Relaxed structures from a DFT study of CH3CHC adsorbed on Al-terminated Al3Ti(110)

They can include metastable forms and reference structures, such as a clean host or a free molecule. Learned potentials proposed many of the starting structures, and made any amorphous part.

A slab (Al66C3H4Ti18), relaxed in rev-vdW-DF2 with the first 48 atoms held:
91
Lattice="10.842 0 0 -2.7105 12.9145 0 0 0 25" pbc="T T F"
Al 1.355 2.152 6
Al 4.066 2.152 6
Al 6.776 2.152 6
Al 9.487 2.152 6
Al -1.355 6.457 6
Al 1.355 6.457 6
Al 4.066 6.457 6
Al 6.776 6.457 6
Al -1.355 10.762 6
Al 1.355 10.762 6
Al 4.066 10.762 6
Al 6.776 10.762 6
Al 0 0 7.355
Ti 2.711 0 7.355
Al 5.421 0 7.355
Ti 8.132 0 7.355
Ti 0 4.305 7.355
Al 2.71 4.305 7.355
Ti 5.421 4.305 7.355
Al 8.132 4.305 7.355
Al 0 8.61 7.355
Ti 2.711 8.61 7.355
Al 5.421 8.61 7.355
Ti 8.131 8.61 7.355
Al 1.355 2.152 8.71
Al 4.066 2.152 8.71
Al 6.776 2.152 8.71
Al 9.487 2.152 8.71
Al -1.355 6.457 8.71
Al 1.355 6.457 8.71
Al 4.066 6.457 8.71
Al 6.776 6.457 8.71
Al -1.355 10.762 8.71
Al 1.355 10.762 8.71
Al 4.066 10.762 8.71
Al 6.776 10.762 8.71
Ti 0 0 10.066
Al 2.711 0 10.066
Ti 5.421 0 10.066
Al 8.132 0 10.066
Al 0 4.305 10.066
Ti 2.71 4.305 10.066
Al 5.421 4.305 10.066
Ti 8.132 4.305 10.066
Ti 0 8.61 10.066
Al 2.711 8.61 10.066
Ti 5.421 8.61 10.066
Al 8.131 8.61 10.066
Al 1.355 2.155 11.405
Al 4.065 2.151 11.406
Al 6.775 2.15 11.408
Al 9.487 2.152 11.407
Al 4.061 6.445 11.381
Al -1.347 6.466 11.414
Al 1.365 6.452 11.4
Al 6.769 6.466 11.411
Al -1.358 10.761 11.396
Al 1.36 10.755 11.436
Al 6.773 10.763 11.396
Al 4.056 10.752 11.458
Ti -0.002 4.302 12.787
Ti 5.422 4.297 12.785
Ti 8.128 8.603 12.768
Ti -0.006 12.912 12.775
Ti 5.424 12.913 12.78
Al 5.421 0.018 12.903
Al -0.033 8.587 12.895
Al 5.444 8.594 12.896
Al -0.001 0.004 12.953
Al 2.708 4.293 12.966
Al 8.132 4.283 12.972
Ti 2.708 8.642 12.959
Al 1.342 6.449 14.035
Al 4.09 6.429 14.005
Al -1.401 10.739 14.048
Al 6.815 10.744 14.046
Al 1.353 2.146 14.062
Al 4.063 2.147 14.062
Al 6.777 2.144 14.065
Al 9.488 2.144 14.064
Al 6.783 6.431 14.063
Al 9.48 6.434 14.07
Al 1.218 10.929 14.133
Al 4.192 10.926 14.175
C 2.696 9.851 14.851
C 2.629 8.745 15.685
H 1.637 8.371 15.987
H 4.736 8.537 16.185
C 3.743 8.319 16.608
H 3.693 7.254 16.884
H 3.651 8.897 17.547

A slab (Al66C3H4Ti18), relaxed in rev-vdW-DF2 with the first 48 atoms held:
91
Lattice="10.842 0 0 -2.7105 12.9145 0 0 0 25" pbc="T T F"
Al 1.355 2.152 6
Al 4.066 2.152 6
Al 6.776 2.152 6
Al 9.487 2.152 6
Al -1.355 6.457 6
Al 1.355 6.457 6
Al 4.066 6.457 6
Al 6.776 6.457 6
Al -1.355 10.762 6
Al 1.355 10.762 6
Al 4.066 10.762 6
Al 6.776 10.762 6
Al 0 0 7.355
Ti 2.711 0 7.355
Al 5.421 0 7.355
Ti 8.132 0 7.355
Ti 0 4.305 7.355
Al 2.71 4.305 7.355
Ti 5.421 4.305 7.355
Al 8.132 4.305 7.355
Al 0 8.61 7.355
Ti 2.711 8.61 7.355
Al 5.421 8.61 7.355
Ti 8.131 8.61 7.355
Al 1.355 2.152 8.71
Al 4.066 2.152 8.71
Al 6.776 2.152 8.71
Al 9.487 2.152 8.71
Al -1.355 6.457 8.71
Al 1.355 6.457 8.71
Al 4.066 6.457 8.71
Al 6.776 6.457 8.71
Al -1.355 10.762 8.71
Al 1.355 10.762 8.71
Al 4.066 10.762 8.71
Al 6.776 10.762 8.71
Ti 0 0 10.066
Al 2.711 0 10.066
Ti 5.421 0 10.066
Al 8.132 0 10.066
Al 0 4.305 10.066
Ti 2.71 4.305 10.066
Al 5.421 4.305 10.066
Ti 8.132 4.305 10.066
Ti 0 8.61 10.066
Al 2.711 8.61 10.066
Ti 5.421 8.61 10.066
Al 8.131 8.61 10.066
Al 1.354 2.147 11.408
Al 9.483 2.142 11.403
Al 4.061 2.155 11.412
Al 6.78 2.159 11.41
Al 1.36 6.447 11.429
Al -1.352 6.452 11.427
Al 4.074 6.459 11.396
Al 6.779 6.458 11.395
Al -1.356 10.76 11.411
Al 1.355 10.76 11.407
Al 4.064 10.763 11.407
Al 6.776 10.767 11.407
Ti 5.415 4.295 12.766
Ti 2.715 8.607 12.775
Ti 8.118 8.614 12.774
Ti -0.004 12.909 12.791
Ti 5.412 12.912 12.781
Al 2.734 4.29 12.91
Al 8.105 4.289 12.902
Ti -0.007 4.368 12.91
Al -0.008 8.607 12.928
Al 5.417 8.616 12.959
Al 2.706 12.899 12.969
Al 8.126 12.912 12.967
Al 4.102 6.435 14.047
Al 6.723 6.435 14.042
Al 4.058 2.138 14.067
Al 6.769 2.133 14.066
Al 9.469 2.135 14.054
Al 1.354 2.154 14.065
Al 1.486 6.578 14.116
Al 9.336 6.56 14.13
Al -1.366 10.758 14.069
Al 1.356 10.757 14.062
Al 4.065 10.757 14.064
Al 6.771 10.756 14.062
C 0.032 5.377 14.774
C -0.653 5.579 15.977
H 9.406 4.846 16.25
H 0.373 7.326 16.755
C -0.22 6.469 17.113
H -1.08 6.848 17.685
H 0.415 5.9 17.817

A slab (Al66C3H4Ti18), relaxed in rev-vdW-DF2 with the first 48 atoms held:
91
Lattice="10.842 0 0 -2.7105 12.9145 0 0 0 25" pbc="T T F"
Al 1.355 2.152 6
Al 4.066 2.152 6
Al 6.776 2.152 6
Al 9.487 2.152 6
Al -1.355 6.457 6
Al 1.355 6.457 6
Al 4.066 6.457 6
Al 6.776 6.457 6
Al -1.355 10.762 6
Al 1.355 10.762 6
Al 4.066 10.762 6
Al 6.776 10.762 6
Al 0 0 7.355
Ti 2.711 0 7.355
Al 5.421 0 7.355
Ti 8.132 0 7.355
Ti 0 4.305 7.355
Al 2.71 4.305 7.355
Ti 5.421 4.305 7.355
Al 8.132 4.305 7.355
Al 0 8.61 7.355
Ti 2.711 8.61 7.355
Al 5.421 8.61 7.355
Ti 8.131 8.61 7.355
Al 1.355 2.152 8.71
Al 4.066 2.152 8.71
Al 6.776 2.152 8.71
Al 9.487 2.152 8.71
Al -1.355 6.457 8.71
Al 1.355 6.457 8.71
Al 4.066 6.457 8.71
Al 6.776 6.457 8.71
Al -1.355 10.762 8.71
Al 1.355 10.762 8.71
Al 4.066 10.762 8.71
Al 6.776 10.762 8.71
Ti 0 0 10.066
Al 2.711 0 10.066
Ti 5.421 0 10.066
Al 8.132 0 10.066
Al 0 4.305 10.066
Ti 2.71 4.305 10.066
Al 5.421 4.305 10.066
Ti 8.132 4.305 10.066
Ti 0 8.61 10.066
Al 2.711 8.61 10.066
Ti 5.421 8.61 10.066
Al 8.131 8.61 10.066
Al 6.775 2.15 11.408
Al 1.354 2.155 11.407
Al 4.065 2.151 11.413
Al 9.485 2.152 11.406
Al 1.349 6.446 11.395
Al -1.349 6.464 11.409
Al 4.065 6.454 11.41
Al 6.774 6.46 11.414
Al -1.353 10.764 11.396
Al 1.356 10.759 11.436
Al 4.072 10.754 11.404
Al 6.783 10.761 11.399
Ti 2.696 0.006 12.776
Ti -0.008 4.298 12.779
Ti 5.418 4.3 12.792
Ti 8.131 8.598 12.77
Ti 5.42 12.909 12.777
Al 5.412 0.009 12.93
Al -0.02 8.601 12.902
Al 5.451 8.581 12.91
Ti 2.708 8.673 12.938
Al 10.835 0.003 12.96
Al 2.707 4.293 12.966
Al 8.128 4.289 12.967
Al 1.338 6.425 14.039
Al -1.408 10.739 14.04
Al 1.349 2.143 14.062
Al 9.485 2.146 14.064
Al 4.056 2.15 14.071
Al 6.777 2.151 14.064
Al 4.07 6.449 14.066
Al 6.774 6.44 14.071
Al 9.483 6.434 14.061
Al 6.811 10.735 14.053
Al 4.191 10.865 14.066
Al 1.209 10.897 14.162
C 2.723 9.647 14.762
C 2.142 9.991 15.998
H 0.598 8.468 16.107
H 2.553 10.816 16.602
C 1.252 9.051 16.775
H 1.871 8.328 17.338
H 0.626 9.591 17.5

A slab (Al66C3H4Ti18), relaxed in rev-vdW-DF2 with the first 48 atoms held:
91
Lattice="10.842 0 0 -2.7105 12.9145 0 0 0 25" pbc="T T F"
Al 1.355 2.152 6
Al 4.066 2.152 6
Al 6.776 2.152 6
Al 9.487 2.152 6
Al -1.355 6.457 6
Al 1.355 6.457 6
Al 4.066 6.457 6
Al 6.776 6.457 6
Al -1.355 10.762 6
Al 1.355 10.762 6
Al 4.066 10.762 6
Al 6.776 10.762 6
Al 0 0 7.355
Ti 2.711 0 7.355
Al 5.421 0 7.355
Ti 8.132 0 7.355
Ti 0 4.305 7.355
Al 2.71 4.305 7.355
Ti 5.421 4.305 7.355
Al 8.132 4.305 7.355
Al 0 8.61 7.355
Ti 2.711 8.61 7.355
Al 5.421 8.61 7.355
Ti 8.131 8.61 7.355
Al 1.355 2.152 8.71
Al 4.066 2.152 8.71
Al 6.776 2.152 8.71
Al 9.487 2.152 8.71
Al -1.355 6.457 8.71
Al 1.355 6.457 8.71
Al 4.066 6.457 8.71
Al 6.776 6.457 8.71
Al -1.355 10.762 8.71
Al 1.355 10.762 8.71
Al 4.066 10.762 8.71
Al 6.776 10.762 8.71
Ti 0 0 10.066
Al 2.711 0 10.066
Ti 5.421 0 10.066
Al 8.132 0 10.066
Al 0 4.305 10.066
Ti 2.71 4.305 10.066
Al 5.421 4.305 10.066
Ti 8.132 4.305 10.066
Ti 0 8.61 10.066
Al 2.711 8.61 10.066
Ti 5.421 8.61 10.066
Al 8.131 8.61 10.066
Al 9.49 2.145 11.412
Al 1.364 2.156 11.408
Al 4.076 2.153 11.408
Al 6.788 2.16 11.41
Al 1.348 6.443 11.391
Al 4.058 6.437 11.397
Al -1.355 6.46 11.414
Al 6.781 6.461 11.403
Al -1.351 10.763 11.409
Al 1.352 10.765 11.387
Al 4.065 10.779 11.434
Al 6.786 10.763 11.371
Ti 2.712 0.021 12.764
Ti -0.006 4.289 12.777
Ti 5.419 4.334 12.805
Ti 2.763 8.591 12.804
Ti 8.164 8.62 12.775
Al 5.516 8.652 12.826
Ti 5.435 12.889 12.786
Al 0.013 0.036 12.943
Al 5.416 0.019 12.973
Al 2.699 4.292 12.966
Al 8.129 4.296 12.974
Al 0.015 8.607 12.985
Al 1.308 6.385 14.036
Al 1.337 10.82 14.022
Al 6.848 10.81 14.013
Al 6.777 2.136 14.072
Al 9.475 2.144 14.069
Al 1.354 2.154 14.068
Al 4.065 2.167 14.065
Al 4.051 6.47 14.085
Al 6.802 6.463 14.056
Al 9.482 6.461 14.065
Al -1.327 10.771 14.055
C 4.019 8.659 14.344
Al 4.059 10.817 14.304
C 4.365 9.214 15.648
H 5.415 9.122 15.978
H 2.347 9.244 16.466
C 3.379 9.033 16.789
H 3.398 7.99 17.16
H 3.624 9.691 17.635
